Relaxed structures from a DFT study of these cases:
- C in place of one Nb atom 1.2 Å below the Si-terminated NbSi2(10-12) surface
- C in place of one Nb atom 3.3 Å below the Si-terminated NbSi2(10-12) surface
- C in place of one Nb atom 4.1 Å below the Si-terminated NbSi2(10-12) surface

They can include metastable forms, forms that only their symmetry keeps from distorting, and reference structures, such as a clean host or a free molecule. Many lattices were held, and may come from another functional. Learned potentials proposed many of the starting structures, and made any amorphous part.

A slab (1 C, 23 Nb and 52 Si atoms), relaxed in rev-vdW-DF2 with the first 24 atoms held:
76
Lattice="9.6135 0 0 0 10.6258 0 0 0 23.9" pbc="T T F"
Si 1.15 6.619 5.537
Si 5.957 6.619 5.537
Si 3.553 10.208 5.5
Si 8.36 10.208 5.5
Si 2.403 2.51 5.987
Si 7.21 2.51 5.987
Si 3.657 5.579 6.362
Si 8.464 5.579 6.362
Nb 1.202 9.098 6.381
Nb 6.008 9.098 6.381
Nb 0 1.47 6.812
Nb 4.807 1.47 6.812
Nb 1.202 4.468 7.243
Nb 6.008 4.468 7.243
Si 3.657 7.987 7.262
Si 8.464 7.987 7.262
Si 2.403 0.43 7.637
Si 7.21 0.43 7.637
Si 3.553 3.358 8.124
Si 8.36 3.358 8.124
Si 1.15 6.947 8.087
Si 5.957 6.947 8.087
Si 0 9.874 8.573
Si 4.807 9.874 8.573
Si 1.264 2.309 8.907
Si 6.074 2.313 8.919
Nb 3.596 5.838 8.997
Nb 8.389 5.836 8.992
Nb 2.396 8.821 9.416
Nb 7.206 8.811 9.419
Nb 3.611 1.199 9.821
Nb 8.416 1.203 9.831
Si 1.225 4.729 9.811
Si 6.035 4.738 9.85
Si 4.815 7.81 10.245
Si 9.604 7.806 10.231
Si 1.139 0.088 10.691
Si 5.977 0.092 10.658
Si 3.593 3.676 10.663
Si 8.367 3.699 10.682
Si 2.38 6.632 11.161
Si 7.181 6.615 11.181
Nb 1.191 2.555 11.508
Si 3.663 9.716 11.538
Nb 6.02 2.586 11.551
Si 8.463 9.702 11.561
Nb 0.016 5.614 12.003
Nb 4.764 5.567 12.128
Si 3.677 1.486 12.42
Nb 1.208 8.596 12.42
Si 8.494 1.496 12.457
Nb 5.991 8.569 12.468
Si 2.3 4.531 12.624
Si 7.244 4.506 12.835
Si 5.955 0.465 13.116
Si 3.542 7.624 13.178
Si 1.16 0.437 13.274
Si 8.361 7.514 13.309
Si 4.926 3.227 13.812
Si 9.61 3.34 13.777
C 3.505 4.389 14.015
Nb 3.601 10.019 14.126
Si 6.298 6.453 14.206
Nb 8.423 9.991 14.159
Si 1.163 6.61 14.316
Nb 2.421 2.367 14.454
Nb 7.209 2.314 14.575
Nb 8.514 5.327 14.921
Si 3.491 5.921 15.078
Si 1.244 9.18 15.079
Si 4.934 8.094 15.236
Si 0.18 1.306 15.353
Si 6.111 10.323 15.361
Si 4.623 1.514 15.591
Si 6.213 4.453 15.741
Si 8.924 7.782 15.694

A slab (1 C, 23 Nb and 52 Si atoms), relaxed in rev-vdW-DF2 with the first 24 atoms held:
76
Lattice="9.6135 0 0 0 10.6258 0 0 0 23.9" pbc="T T F"
Si 1.15 6.619 5.537
Si 5.957 6.619 5.537
Si 3.553 10.208 5.5
Si 8.36 10.208 5.5
Si 2.403 2.51 5.987
Si 7.21 2.51 5.987
Si 3.657 5.579 6.362
Si 8.464 5.579 6.362
Nb 1.202 9.098 6.381
Nb 6.008 9.098 6.381
Nb 0 1.47 6.812
Nb 4.807 1.47 6.812
Nb 1.202 4.468 7.243
Nb 6.008 4.468 7.243
Si 3.657 7.987 7.262
Si 8.464 7.987 7.262
Si 2.403 0.43 7.637
Si 7.21 0.43 7.637
Si 3.553 3.358 8.124
Si 8.36 3.358 8.124
Si 1.15 6.947 8.087
Si 5.957 6.947 8.087
Si 0 9.874 8.573
Si 4.807 9.874 8.573
Si 1.262 2.309 8.915
Si 6.065 2.31 8.931
Nb 3.593 5.841 8.998
Nb 8.396 5.84 8.974
Nb 2.393 8.819 9.408
Nb 7.204 8.81 9.413
Nb 3.614 1.196 9.812
Nb 8.412 1.206 9.815
Si 1.239 4.708 9.849
Si 6.055 4.726 9.828
Si 9.609 7.799 10.227
Si 4.814 7.81 10.253
Si 1.146 0.121 10.668
Si 5.968 0.088 10.685
Si 3.542 3.692 10.677
Si 8.384 3.709 10.672
Si 2.349 6.588 11.163
Si 7.212 6.63 11.184
Nb 1.223 2.585 11.535
Si 3.651 9.707 11.54
Si 8.453 9.685 11.547
Nb 6.003 2.6 11.554
Nb 4.803 5.588 11.975
Nb 0.037 5.577 12.093
Si 8.449 1.447 12.391
Si 3.692 1.497 12.406
Nb 1.211 8.63 12.388
Nb 5.965 8.57 12.525
Si 7.227 4.502 12.792
Si 2.493 4.446 13.022
Si 1.113 0.449 13.211
Si 5.948 0.499 13.19
Si 3.522 7.514 13.179
Si 8.302 7.5 13.334
Si 9.605 3.18 13.719
Si 4.718 3.518 13.811
Nb 3.561 9.994 14.102
Nb 8.378 9.96 14.131
C 1.263 5.337 14.206
Si 6.123 6.333 14.21
Si 1.019 7.091 14.373
Nb 2.435 2.147 14.541
Nb 7.24 2.328 14.501
Nb 8.555 5.266 14.863
Si 1.146 9.414 15.165
Si 6.013 9.781 15.234
Si 4.657 7.832 15.301
Si 0.087 1.23 15.377
Si 4.88 1.385 15.357
Si 1.141 4.096 15.701
Si 6.124 4.324 15.658
Si 8.77 7.78 15.771

A slab (1 C, 23 Nb and 52 Si atoms), relaxed in rev-vdW-DF2 with the first 24 atoms held:
76
Lattice="9.6135 0 0 0 10.6258 0 0 0 23.9" pbc="T T F"
Si 1.15 6.619 5.537
Si 5.957 6.619 5.537
Si 3.553 10.208 5.5
Si 8.36 10.208 5.5
Si 2.403 2.51 5.987
Si 7.21 2.51 5.987
Si 3.657 5.579 6.362
Si 8.464 5.579 6.362
Nb 1.202 9.098 6.381
Nb 6.008 9.098 6.381
Nb 0 1.47 6.812
Nb 4.807 1.47 6.812
Nb 1.202 4.468 7.243
Nb 6.008 4.468 7.243
Si 3.657 7.987 7.262
Si 8.464 7.987 7.262
Si 2.403 0.43 7.637
Si 7.21 0.43 7.637
Si 3.553 3.358 8.124
Si 8.36 3.358 8.124
Si 1.15 6.947 8.087
Si 5.957 6.947 8.087
Si 0 9.874 8.573
Si 4.807 9.874 8.573
Si 1.254 2.299 8.909
Si 6.068 2.303 8.933
Nb 3.59 5.833 8.998
Nb 8.394 5.831 8.973
Nb 2.394 8.823 9.41
Nb 7.193 8.824 9.417
Nb 3.6 1.198 9.833
Nb 8.413 1.202 9.834
Si 1.244 4.706 9.818
Si 6.037 4.723 9.85
Si 4.799 7.802 10.227
Si 9.599 7.803 10.204
Si 1.144 0.069 10.712
Si 5.943 0.104 10.733
Si 3.596 3.683 10.672
Si 8.358 3.694 10.67
Si 7.189 6.619 11.142
Si 2.405 6.634 11.187
Nb 1.209 2.542 11.507
Si 8.462 9.691 11.547
Nb 6.016 2.591 11.578
Si 3.653 9.696 11.567
Nb 0.013 5.61 11.969
Nb 4.816 5.611 12.065
Si 3.662 1.437 12.435
Si 8.469 1.467 12.439
Nb 1.157 8.546 12.414
Nb 6.005 8.564 12.41
Si 2.352 4.49 12.68
Si 7.236 4.581 12.78
Si 8.354 7.49 13.227
Si 3.55 7.623 13.216
Si 1.192 0.386 13.334
Si 5.986 0.388 13.398
Si 9.59 3.403 13.595
Si 4.824 3.355 13.794
Nb 8.386 9.928 14.127
Nb 3.601 9.972 14.165
Si 1.132 6.512 14.297
Si 6.132 6.568 14.331
Nb 7.241 2.348 14.533
Nb 2.397 2.369 14.502
C 4.765 5.2 14.634
Nb 8.454 5.344 14.936
Si 2.915 4.942 14.959
Si 1.255 8.95 15.078
Si 5.933 8.948 15.082
Si 0.007 1.227 15.336
Si 4.853 1.413 15.355
Si 8.599 7.819 15.648
Si 6.203 4.402 15.664
Si 0.476 3.541 15.906

A slab (1 C, 23 Nb and 52 Si atoms), relaxed in rev-vdW-DF2 with the first 24 atoms held:
76
Lattice="9.6135 0 0 0 10.6258 0 0 0 23.9" pbc="T T F"
Si 1.15 6.619 5.537
Si 5.957 6.619 5.537
Si 3.553 10.208 5.5
Si 8.36 10.208 5.5
Si 2.403 2.51 5.987
Si 7.21 2.51 5.987
Si 3.657 5.579 6.362
Si 8.464 5.579 6.362
Nb 1.202 9.098 6.381
Nb 6.008 9.098 6.381
Nb 0 1.47 6.812
Nb 4.807 1.47 6.812
Nb 1.202 4.468 7.243
Nb 6.008 4.468 7.243
Si 3.657 7.987 7.262
Si 8.464 7.987 7.262
Si 2.403 0.43 7.637
Si 7.21 0.43 7.637
Si 3.553 3.358 8.124
Si 8.36 3.358 8.124
Si 1.15 6.947 8.087
Si 5.957 6.947 8.087
Si 0 9.874 8.573
Si 4.807 9.874 8.573
Si 1.259 2.307 8.916
Si 6.058 2.304 8.941
Nb 3.596 5.831 8.997
Nb 8.398 5.829 8.977
Nb 2.397 8.822 9.412
Nb 7.196 8.818 9.415
Nb 3.605 1.199 9.821
Nb 8.414 1.2 9.822
Si 1.262 4.703 9.822
Si 6.033 4.717 9.853
Si -0.001 7.793 10.209
Si 4.797 7.801 10.227
Si 1.143 0.095 10.689
Si 5.947 0.099 10.722
Si 3.558 3.697 10.706
Si 8.359 3.677 10.67
Si 2.41 6.619 11.2
Si 7.19 6.606 11.151
Nb 1.194 2.571 11.52
Si 8.455 9.711 11.535
Nb 6.006 2.589 11.582
Si 3.65 9.713 11.565
Nb 0.007 5.579 11.932
Nb 4.831 5.591 12.081
Si 3.654 1.459 12.412
Si 8.474 1.483 12.414
Nb 1.189 8.589 12.404
Nb 5.981 8.553 12.427
Si 7.274 4.549 12.793
Si 2.386 4.462 12.868
Si 8.372 7.495 13.203
Si 3.519 7.582 13.246
Si 1.152 0.412 13.293
Si 5.959 0.395 13.356
Si 0.013 3.309 13.787
Si 4.744 3.421 13.8
Si 1.067 6.564 14.125
Nb 8.366 9.953 14.103
Nb 3.569 9.987 14.155
Si 6.228 6.567 14.318
Nb 2.406 2.299 14.489
Nb 7.224 2.31 14.505
C 4.845 5.225 14.647
Nb 8.544 5.358 14.922
Si 5.956 8.993 15.07
Si 1.184 9.098 15.083
Si 3.277 6.103 15.19
Si 0.074 1.276 15.319
Si 4.854 1.435 15.322
Si 6.289 4.394 15.62
Si 1.362 4.488 15.625
Si 8.694 7.835 15.625

A slab (1 C, 23 Nb and 52 Si atoms), relaxed in rev-vdW-DF2 with the first 24 atoms held:
76
Lattice="9.6135 0 0 0 10.6258 0 0 0 23.9" pbc="T T F"
Si 1.15 6.619 5.537
Si 5.957 6.619 5.537
Si 3.553 10.208 5.5
Si 8.36 10.208 5.5
Si 2.403 2.51 5.987
Si 7.21 2.51 5.987
Si 3.657 5.579 6.362
Si 8.464 5.579 6.362
Nb 1.202 9.098 6.381
Nb 6.008 9.098 6.381
Nb 0 1.47 6.812
Nb 4.807 1.47 6.812
Nb 1.202 4.468 7.243
Nb 6.008 4.468 7.243
Si 3.657 7.987 7.262
Si 8.464 7.987 7.262
Si 2.403 0.43 7.637
Si 7.21 0.43 7.637
Si 3.553 3.358 8.124
Si 8.36 3.358 8.124
Si 1.15 6.947 8.087
Si 5.957 6.947 8.087
Si 0 9.874 8.573
Si 4.807 9.874 8.573
Si 1.253 2.303 8.916
Si 6.062 2.305 8.927
Nb 3.588 5.842 8.979
Nb 8.404 5.836 8.975
Nb 2.389 8.819 9.411
Nb 7.198 8.822 9.419
Nb 3.605 1.195 9.818
Nb 8.418 1.205 9.837
Si 1.249 4.725 9.822
Si 6.049 4.727 9.823
Si 4.789 7.801 10.23
Si 0.007 7.798 10.266
Si 1.141 0.083 10.714
Si 5.931 0.095 10.716
Si 3.552 3.685 10.696
Si 8.344 3.687 10.682
Si 7.197 6.622 11.144
Si 2.365 6.64 11.182
Nb 1.192 2.59 11.489
Si 8.471 9.705 11.547
Nb 5.983 2.589 11.551
Si 3.654 9.698 11.562
Nb 0.011 5.539 12
Nb 4.806 5.608 11.982
Si 3.585 1.49 12.45
Nb 5.995 8.576 12.41
Si 8.491 1.493 12.468
Nb 1.16 8.6 12.509
Si 7.192 4.546 12.81
Si 2.427 4.582 12.794
Si 5.956 0.42 13.307
Si 1.348 0.627 13.341
Si 8.327 7.445 13.259
Si 3.484 7.465 13.314
Si 4.861 3.363 13.751
Si 9.585 3.353 13.825
Nb 3.595 9.927 14.143
Nb 8.334 9.93 14.088
Si 1.261 6.338 14.225
Si 6.043 6.48 14.278
Nb 7.172 2.336 14.527
C 1.261 2.132 14.611
Nb 3.688 5.318 14.933
Nb 8.428 5.361 14.909
Si 6.076 8.999 15.065
Si 2.879 2.864 15.176
Si 1.179 9.544 15.201
Si 4.914 1.264 15.382
Si 9.468 1.234 15.486
Si 9.145 7.809 15.528
Si 6.055 4.439 15.706
Si 4.083 7.753 15.682

A slab (1 C, 23 Nb and 52 Si atoms), relaxed in rev-vdW-DF2 with the first 24 atoms held:
76
Lattice="9.6135 0 0 0 10.6258 0 0 0 23.9" pbc="T T F"
Si 1.15 6.619 5.537
Si 5.957 6.619 5.537
Si 3.553 10.208 5.5
Si 8.36 10.208 5.5
Si 2.403 2.51 5.987
Si 7.21 2.51 5.987
Si 3.657 5.579 6.362
Si 8.464 5.579 6.362
Nb 1.202 9.098 6.381
Nb 6.008 9.098 6.381
Nb 0 1.47 6.812
Nb 4.807 1.47 6.812
Nb 1.202 4.468 7.243
Nb 6.008 4.468 7.243
Si 3.657 7.987 7.262
Si 8.464 7.987 7.262
Si 2.403 0.43 7.637
Si 7.21 0.43 7.637
Si 3.553 3.358 8.124
Si 8.36 3.358 8.124
Si 1.15 6.947 8.087
Si 5.957 6.947 8.087
Si 0 9.874 8.573
Si 4.807 9.874 8.573
Si 1.258 2.303 8.92
Si 6.063 2.303 8.922
Nb 3.594 5.834 8.981
Nb 8.398 5.836 8.977
Nb 2.392 8.825 9.415
Nb 7.202 8.824 9.42
Nb 3.609 1.195 9.842
Nb 8.411 1.207 9.837
Si 1.234 4.726 9.816
Si 6.054 4.721 9.822
Si 4.8 7.79 10.223
Si 9.603 7.81 10.23
Si 1.133 0.096 10.715
Si 5.933 0.089 10.688
Si 3.546 3.663 10.686
Si 8.362 3.693 10.691
Si 7.186 6.617 11.143
Si 2.375 6.66 11.143
Nb 1.186 2.589 11.497
Nb 5.99 2.579 11.538
Si 3.674 9.702 11.565
Si 8.472 9.71 11.582
Nb 0.009 5.59 11.983
Nb 4.804 5.579 11.979
Si 8.47 1.51 12.437
Nb 1.195 8.61 12.419
Nb 5.993 8.563 12.418
Si 3.561 1.515 12.535
Si 2.385 4.624 12.718
Si 7.217 4.525 12.799
Si 5.981 0.445 13.192
Si 1.394 0.528 13.281
Si 3.523 7.467 13.272
Si 8.332 7.465 13.26
Si 4.899 3.31 13.763
Si 0.34 3.367 13.949
Si 6.054 6.433 14.245
Si 1.135 6.595 14.207
Nb 3.631 9.916 14.162
Nb 8.288 9.924 14.16
Nb 7.278 2.364 14.524
C 2.144 3.816 14.575
Nb 3.588 5.245 14.94
Nb 8.422 5.308 14.927
Si 1.142 9.113 15.037
Si 0.081 1.178 15.135
Si 6.008 8.922 15.077
Si 5.478 0.781 15.489
Si 5.987 4.414 15.727
Si 3.991 7.717 15.693
Si 8.639 7.756 15.677
Si 1.187 4.888 15.947

A slab (1 C, 23 Nb and 52 Si atoms), relaxed in rev-vdW-DF2 with the first 24 atoms held:
76
Lattice="9.6135 0 0 0 10.6258 0 0 0 23.9" pbc="T T F"
Si 1.15 6.619 5.537
Si 5.957 6.619 5.537
Si 3.553 10.208 5.5
Si 8.36 10.208 5.5
Si 2.403 2.51 5.987
Si 7.21 2.51 5.987
Si 3.657 5.579 6.362
Si 8.464 5.579 6.362
Nb 1.202 9.098 6.381
Nb 6.008 9.098 6.381
Nb 0 1.47 6.812
Nb 4.807 1.47 6.812
Nb 1.202 4.468 7.243
Nb 6.008 4.468 7.243
Si 3.657 7.987 7.262
Si 8.464 7.987 7.262
Si 2.403 0.43 7.637
Si 7.21 0.43 7.637
Si 3.553 3.358 8.124
Si 8.36 3.358 8.124
Si 1.15 6.947 8.087
Si 5.957 6.947 8.087
Si 0 9.874 8.573
Si 4.807 9.874 8.573
Si 1.261 2.298 8.895
Si 6.057 2.306 8.926
Nb 3.59 5.842 8.976
Nb 8.397 5.834 8.976
Nb 2.395 8.815 9.423
Nb 7.199 8.825 9.416
Nb 8.411 1.197 9.832
Si 1.249 4.72 9.824
Si 6.041 4.732 9.818
Nb 3.606 1.196 9.856
Si 4.793 7.8 10.242
Si 9.609 7.805 10.218
Si 1.135 0.067 10.743
Si 5.921 0.081 10.703
Si 3.548 3.684 10.686
Si 8.335 3.697 10.657
Si 7.177 6.635 11.14
Si 2.384 6.608 11.187
Nb 1.218 2.552 11.451
Nb 5.977 2.583 11.55
Si 3.659 9.7 11.584
Si 8.474 9.665 11.585
Nb 4.802 5.584 11.982
Nb 9.603 5.606 11.965
Si 8.428 1.43 12.406
Nb 1.174 8.581 12.425
Nb 6.003 8.575 12.446
Si 3.49 1.514 12.573
Si 2.404 4.499 12.817
Si 7.166 4.557 12.775
Si 5.961 0.452 13.217
Si 3.548 7.448 13.314
Si 8.349 7.474 13.277
Si 1.295 0.48 13.395
Si 9.536 3.381 13.382
Si 4.789 3.325 13.763
Nb 3.622 9.9 14.171
Nb 8.355 9.976 14.19
Si 1.174 6.413 14.273
Si 6.025 6.419 14.282
Nb 7.301 2.413 14.5
Nb 8.425 5.219 14.91
Nb 3.606 5.282 14.962
Si 1.267 8.863 15.048
Si 6.03 8.921 15.107
C 9.462 3.139 15.256
Si 5.587 0.725 15.545
Si 0.014 1.246 15.459
Si 1.281 4.332 15.717
Si 5.935 4.38 15.731
Si 4.001 7.678 15.734
Si 8.771 7.706 15.688

A slab (1 C, 23 Nb and 52 Si atoms), relaxed in rev-vdW-DF2 with the first 24 atoms held:
76
Lattice="9.6135 0 0 0 10.6258 0 0 0 23.9" pbc="T T F"
Si 1.15 6.619 5.537
Si 5.957 6.619 5.537
Si 3.553 10.208 5.5
Si 8.36 10.208 5.5
Si 2.403 2.51 5.987
Si 7.21 2.51 5.987
Si 3.657 5.579 6.362
Si 8.464 5.579 6.362
Nb 1.202 9.098 6.381
Nb 6.008 9.098 6.381
Nb 0 1.47 6.812
Nb 4.807 1.47 6.812
Nb 1.202 4.468 7.243
Nb 6.008 4.468 7.243
Si 3.657 7.987 7.262
Si 8.464 7.987 7.262
Si 2.403 0.43 7.637
Si 7.21 0.43 7.637
Si 3.553 3.358 8.124
Si 8.36 3.358 8.124
Si 1.15 6.947 8.087
Si 5.957 6.947 8.087
Si 0 9.874 8.573
Si 4.807 9.874 8.573
Si 1.255 2.305 8.938
Si 6.061 2.303 8.928
Nb 3.586 5.829 8.975
Nb 8.41 5.852 8.989
Nb 2.391 8.821 9.386
Nb 7.201 8.817 9.408
Nb 3.612 1.213 9.812
Nb 8.421 1.182 9.849
Si 1.247 4.719 9.84
Si 6.043 4.709 9.826
Si 4.768 7.801 10.204
Si 0.117 7.847 10.403
Si 1.205 0.119 10.688
Si 5.899 0.086 10.712
Si 3.534 3.695 10.679
Si 8.361 3.711 10.696
Si 7.135 6.597 11.124
Si 2.332 6.693 11.112
Nb 6.013 2.575 11.545
Si 3.636 9.711 11.519
Si 8.327 9.692 11.549
Nb 1.194 2.584 11.568
Nb 4.771 5.601 11.964
Nb 9.576 5.648 11.98
Si 3.657 1.486 12.415
Si 8.456 1.477 12.436
C 9.558 8.299 12.399
Nb 5.934 8.549 12.401
Si 7.153 4.541 12.814
Si 2.371 4.558 12.799
Si 1.197 0.395 13.339
Si 5.962 0.375 13.316
Si 3.518 7.436 13.29
Si 8.07 7.372 13.326
Si 4.789 3.311 13.792
Si 9.588 3.332 13.804
Si 1.242 8.601 13.752
Nb 3.576 9.927 14.079
Nb 8.363 9.862 14.09
Si 5.906 6.463 14.347
Si 1.187 6.248 14.359
Nb 2.393 2.321 14.511
Nb 7.191 2.312 14.497
Nb 3.587 5.279 14.938
Nb 8.398 5.303 14.949
Si 5.996 8.974 15.068
Si 0.013 1.31 15.27
Si 4.841 1.27 15.312
Si 8.931 7.792 15.57
Si 5.97 4.361 15.683
Si 3.972 7.755 15.684
Si 1.128 4.271 15.779

A slab (1 C, 23 Nb and 52 Si atoms), relaxed in rev-vdW-DF2 with the first 24 atoms held:
76
Lattice="9.6135 0 0 0 10.6258 0 0 0 23.9" pbc="T T F"
Si 1.15 6.619 5.537
Si 5.957 6.619 5.537
Si 3.553 10.208 5.5
Si 8.36 10.208 5.5
Si 2.403 2.51 5.987
Si 7.21 2.51 5.987
Si 3.657 5.579 6.362
Si 8.464 5.579 6.362
Nb 1.202 9.098 6.381
Nb 6.008 9.098 6.381
Nb 0 1.47 6.812
Nb 4.807 1.47 6.812
Nb 1.202 4.468 7.243
Nb 6.008 4.468 7.243
Si 3.657 7.987 7.262
Si 8.464 7.987 7.262
Si 2.403 0.43 7.637
Si 7.21 0.43 7.637
Si 3.553 3.358 8.124
Si 8.36 3.358 8.124
Si 1.15 6.947 8.087
Si 5.957 6.947 8.087
Si 0 9.874 8.573
Si 4.807 9.874 8.573
Si 1.248 2.308 8.937
Si 6.06 2.307 8.926
Nb 3.587 5.835 8.979
Nb 8.397 5.825 8.955
Nb 2.411 8.824 9.371
Nb 7.216 8.815 9.425
Nb 3.606 1.208 9.828
Nb 8.411 1.199 9.837
Si 1.256 4.721 9.827
Si 6.038 4.72 9.819
Si 4.776 7.812 10.21
Si 0.075 7.727 10.339
Si 5.899 0.11 10.705
Si 3.549 3.699 10.672
Si 8.343 3.696 10.67
Si 1.113 0.015 10.803
Si 7.181 6.61 11.112
Si 2.291 6.751 11.138
Nb 5.999 2.599 11.538
Si 3.659 9.709 11.533
Si 8.319 9.751 11.538
Nb 1.189 2.575 11.558
Nb 9.568 5.554 11.947
Nb 4.779 5.623 11.958
Si 3.672 1.499 12.431
Si 8.414 1.553 12.428
Nb 5.988 8.589 12.384
C 0.407 9.54 12.413
Si 2.397 4.554 12.756
Si 7.166 4.564 12.801
Si 5.973 0.422 13.326
Si 8.128 7.367 13.304
Si 3.564 7.486 13.27
Si 1.206 0.466 13.39
Si 4.802 3.354 13.789
Si 9.607 3.363 13.802
Si 1.349 8.657 13.769
Nb 3.62 9.96 14.106
Nb 8.377 9.976 14.081
Si 1.191 6.283 14.216
Si 5.968 6.523 14.302
Nb 2.419 2.387 14.518
Nb 7.195 2.368 14.522
Nb 3.596 5.33 14.902
Nb 8.418 5.332 14.938
Si 6.032 9 15.066
Si 4.849 1.34 15.31
Si 0.014 1.368 15.294
Si 9.124 7.881 15.452
Si 1.166 4.353 15.747
Si 5.986 4.436 15.668
Si 4.011 7.782 15.675

A slab (1 C, 23 Nb and 52 Si atoms), relaxed in rev-vdW-DF2 with the first 24 atoms held:
76
Lattice="9.6135 0 0 0 10.6258 0 0 0 23.9" pbc="T T F"
Si 1.15 6.619 5.537
Si 5.957 6.619 5.537
Si 3.553 10.208 5.5
Si 8.36 10.208 5.5
Si 2.403 2.51 5.987
Si 7.21 2.51 5.987
Si 3.657 5.579 6.362
Si 8.464 5.579 6.362
Nb 1.202 9.098 6.381
Nb 6.008 9.098 6.381
Nb 0 1.47 6.812
Nb 4.807 1.47 6.812
Nb 1.202 4.468 7.243
Nb 6.008 4.468 7.243
Si 3.657 7.987 7.262
Si 8.464 7.987 7.262
Si 2.403 0.43 7.637
Si 7.21 0.43 7.637
Si 3.553 3.358 8.124
Si 8.36 3.358 8.124
Si 1.15 6.947 8.087
Si 5.957 6.947 8.087
Si 0 9.874 8.573
Si 4.807 9.874 8.573
Si 1.264 2.292 8.937
Si 6.066 2.312 8.924
Nb 3.589 5.827 8.972
Nb 8.407 5.821 8.972
Nb 7.208 8.816 9.435
Nb 2.368 8.801 9.465
Nb 3.624 1.209 9.812
Nb 8.417 1.216 9.824
Si 1.239 4.714 9.824
Si 6.051 4.717 9.829
Si 4.787 7.787 10.238
Si 9.549 7.837 10.169
Si 1.144 0.133 10.691
Si 5.96 0.106 10.708
Si 3.574 3.676 10.682
Si 8.363 3.699 10.694
Si 7.209 6.603 11.15
Si 2.46 6.472 11.186
Nb 6.013 2.591 11.547
Si 3.735 9.754 11.507
Si 8.425 9.771 11.54
Nb 1.206 2.581 11.567
C 1.128 7.708 11.604
Nb 0.015 5.559 12.012
Nb 4.8 5.599 11.997
Si 3.683 1.489 12.42
Si 8.466 1.501 12.433
Nb 6.003 8.578 12.415
Si 2.441 4.487 12.832
Si 7.21 4.509 12.826
Si 1.2 0.385 13.286
Si 5.975 0.409 13.286
Si 1.259 8.566 13.296
Si 8.064 7.35 13.397
Si 3.625 7.415 13.444
Si 0.027 3.277 13.835
Si 4.844 3.279 13.837
Nb 3.611 9.92 14.049
Nb 8.393 9.911 14.078
Si 5.989 6.439 14.332
Si 1.303 6.205 14.371
Nb 2.44 2.273 14.527
Nb 7.239 2.276 14.542
Nb 8.482 5.264 14.932
Nb 3.673 5.252 14.984
Si 6.032 9.154 15.116
Si 4.88 1.223 15.346
Si 0.1 1.251 15.283
Si 9.391 7.891 15.33
Si 6.064 4.352 15.7
Si 1.2 4.242 15.798
Si 4.219 7.74 15.776

A slab (1 C, 23 Nb and 52 Si atoms), relaxed in rev-vdW-DF2 with the first 24 atoms held:
76
Lattice="9.6135 0 0 0 10.6258 0 0 0 23.9" pbc="T T F"
Si 1.15 6.619 5.537
Si 5.957 6.619 5.537
Si 3.553 10.208 5.5
Si 8.36 10.208 5.5
Si 2.403 2.51 5.987
Si 7.21 2.51 5.987
Si 3.657 5.579 6.362
Si 8.464 5.579 6.362
Nb 1.202 9.098 6.381
Nb 6.008 9.098 6.381
Nb 0 1.47 6.812
Nb 4.807 1.47 6.812
Nb 1.202 4.468 7.243
Nb 6.008 4.468 7.243
Si 3.657 7.987 7.262
Si 8.464 7.987 7.262
Si 2.403 0.43 7.637
Si 7.21 0.43 7.637
Si 3.553 3.358 8.124
Si 8.36 3.358 8.124
Si 1.15 6.947 8.087
Si 5.957 6.947 8.087
Si 0 9.874 8.573
Si 4.807 9.874 8.573
Si 6.06 2.31 8.927
Nb 3.583 5.835 8.97
Nb 8.406 5.83 8.984
Si 1.218 2.252 9.054
Nb 2.376 8.834 9.405
Nb 7.188 8.82 9.409
Nb 3.619 1.188 9.809
Nb 8.405 1.208 9.849
Si 1.257 4.681 9.832
Si 6.047 4.72 9.825
Si 4.789 7.809 10.206
Si 9.604 7.814 10.207
Si 3.541 3.684 10.642
Si 5.945 0.107 10.719
Si 1.178 0.236 10.696
Si 8.286 3.704 10.665
Si 2.363 6.657 11.124
Si 7.192 6.628 11.152
Si 3.632 9.694 11.546
Si 8.447 9.679 11.542
Nb 5.957 2.616 11.552
Nb 0.028 5.537 12.021
Nb 4.786 5.612 11.965
Si 3.718 1.425 12.414
Si 8.307 1.451 12.4
Nb 1.17 8.606 12.387
Nb 5.982 8.574 12.401
C 1.156 3.545 12.762
Si 7.172 4.577 12.833
Si 2.461 4.842 12.86
Si 5.945 0.403 13.321
Si 3.532 7.509 13.291
Si 8.325 7.454 13.28
Si 1.174 0.324 13.37
Si 4.748 3.401 13.793
Si 9.435 3.47 14.038
Nb 8.35 9.944 14.103
Nb 3.561 9.977 14.136
Nb 2.233 2.504 14.262
Si 5.958 6.544 14.326
Si 1.149 6.557 14.336
Nb 7.157 2.371 14.483
Nb 3.585 5.393 15.025
Nb 8.345 5.427 15.031
Si 1.218 9.003 15.047
Si 6.004 9.008 15.039
Si 0.024 1.357 15.228
Si 4.804 1.376 15.288
Si 5.951 4.427 15.706
Si 3.924 7.82 15.693
Si 8.711 7.851 15.684
Si 1.19 4.6 15.844
